Computed properties of As4SOSe4 (Cm)

This crystal was derived from As2SSe2 (C2/m; itself a constructed crystal) by replacing 50% of the S by O in an ordered pattern.

Method
We optimised the atoms and lattice with plane-wave r2SCAN+D3(BJ) in our DFT code, keeping the symmetry. For comparison we relaxed it with the hybrid HSE06+D3(BJ) (our DFT code) and rVV10 (our DFT code).

Computing times, on virtual CPUs of a shared AMD EPYC server
Method | k-points | One run
r2SCAN+D3(BJ) (our DFT code) | 7×7×3 | 2.1 min on 1 CPU
rVV10 (our DFT code) | 7×7×3 | 88 s on 1 CPU
rSCAN (VASP) | 7×7×3 | not given
B3PW91 (VASP) | 4×4×2 | not given
HSE06+D3(BJ) (our DFT code) | 4×4×2 | 72 s on 2 CPUs
One run is the wall time to compute the 10-atom cell from scratch, at fixed geometry with those k-points, plus any analysis of its bands, orbitals and charges, which differs between methods. Semilocal runs correct the energies, forces and stresses of HSE06+D3(BJ) (our DFT code) for a coarse k-mesh, and a single run's time leaves them out.

A machine-learned potential finds that this structure, once disturbed, distorts and gains at least 12 meV per atom. The formation energy's elemental references include the S8 molecule. HSE06+D3(BJ) (our DFT code): In tests on layered crystals, this functional made a layer's own lattice about 1% too small, and put the layers about 3% too close. The HSE06+D3(BJ) k-mesh is coarse, which can put its gap about 0.05 eV off.

Properties
Property | r2SCAN+D3(BJ) | HSE06+D3(BJ) | rVV10
Band gap (eV) | 0.98 | 1.42 | 0.72
Formation energy (eV/atom) | −0.236 | −0.213 | −0.251
Volume per atom (Å³) | 23.10 | 21.39 | 23.67
Harmonic-mean electron mass (m_e) | n/a | n/a | 0.286
Harmonic-mean hole mass (m_e) | 0.76 | n/a | n/a

In r2SCAN+D3(BJ) the valence edge is mainly Se p and S p; the conduction edge is mainly As p and Se p. AK13 in the program VASP disagrees on the harmonic-mean electron mass, giving 0.532 m_e.

Stability
At 0 K, r2SCAN+D3(BJ) finds it unstable, with imaginary vibration at the zone centre (down to 138i cm⁻¹).

Structure
Monoclinic, Cm (No. 8), with a = 14.008 Å, b = 3.610 Å, c = 9.249 Å, β = 98.9°
O 2a (0.8191, 0, 0.056)
S 2a (0.1503, 0, 0.936)
As 2a (0.9019, 0, 0.578), 2a (0.0971, 0, 0.404), 2a (0.7082, 0, 0.123), 2a (0.3058, 0, 0.897)
Se 2a (0.7551, 0, 0.696), 2a (0.2587, 0, 0.339), 2a (0.5122, 0, 0.255), 2a (0.4917, 0, 0.717)